Relaxed crystal structures

Sc6O5 (C2/m), relaxed in r2SCAN:
{"group": "C2/m", "cell": {"a": 5.47, "b": 9.451, "c": 5.458, "beta": 109.57}, "sites": [["Sc", "4i", 0.2468, 0, 0.754], ["Sc", "8j", 0.2477, 0.1693, 0.2479], ["O", "2a", 0, 0, 0], ["O", "4g", 0, 0.3333, 0], ["O", "4h", 0, 0.1655, 0.5]]}

ScMo2 (P63/mmc), relaxed in r2SCAN:
{"group": "P6_3/mmc", "cell": {"a": 5.397, "c": 8.605}, "sites": [["Sc", "4f", "1/3", "2/3", 0.0619], ["Mo", "2a", 0, 0, 0], ["Mo", "6h", 0.829, 0.658, 0.25]]}

Sc2TcRu (Fm-3m), relaxed in r2SCAN:
{"group": "Fm-3m", "cell": {"a": 6.426}, "sites": [["Sc", "8c", 0.25, 0.25, 0.25], ["Tc", "4a", 0, 0, 0], ["Ru", "4b", 0.5, 0.5, 0.5]]}

Sc6CoTe2 (P-62m), relaxed in LDA:
{"group": "P-62m", "cell": {"a": 7.555, "c": 3.648}, "sites": [["Sc", "3g", 0.2354, 0, 0.5], ["Sc", "3f", 0.6105, 0, 0], ["Co", "1a", 0, 0, 0], ["Te", "2d", "1/3", "2/3", 0.5]]}

Sc2Os3Al (P63/mmc), relaxed in LDA:
{"group": "P6_3/mmc", "cell": {"a": 5.196, "c": 8.144}, "sites": [["Sc", "4f", "1/3", "2/3", 0.0665], ["Al", "2a", 0, 0, 0], ["Os", "6h", 0.8287, 0.6574, 0.25]]}

Sc4Os6AlSi (P-3m1), relaxed in r2SCAN:
{"group": "P-3m1", "cell": {"a": 5.288, "c": 8.064}, "sites": [["Sc", "2d", "1/3", "2/3", 0.0657], ["Sc", "2d", "1/3", "2/3", 0.434], ["Si", "1a", 0, 0, 0], ["Al", "1b", 0, 0, 0.5], ["Os", "6i", 0.8282, 0.1718, 0.245]]}

Sc2MoTc3 (P63/mmc), relaxed in LDA:
{"group": "P6_3/mmc", "cell": {"a": 5.225, "c": 8.3}, "sites": [["Sc", "4f", "1/3", "2/3", 0.0623], ["Mo", "2a", 0, 0, 0], ["Tc", "6h", 0.8277, 0.6554, 0.25]]}
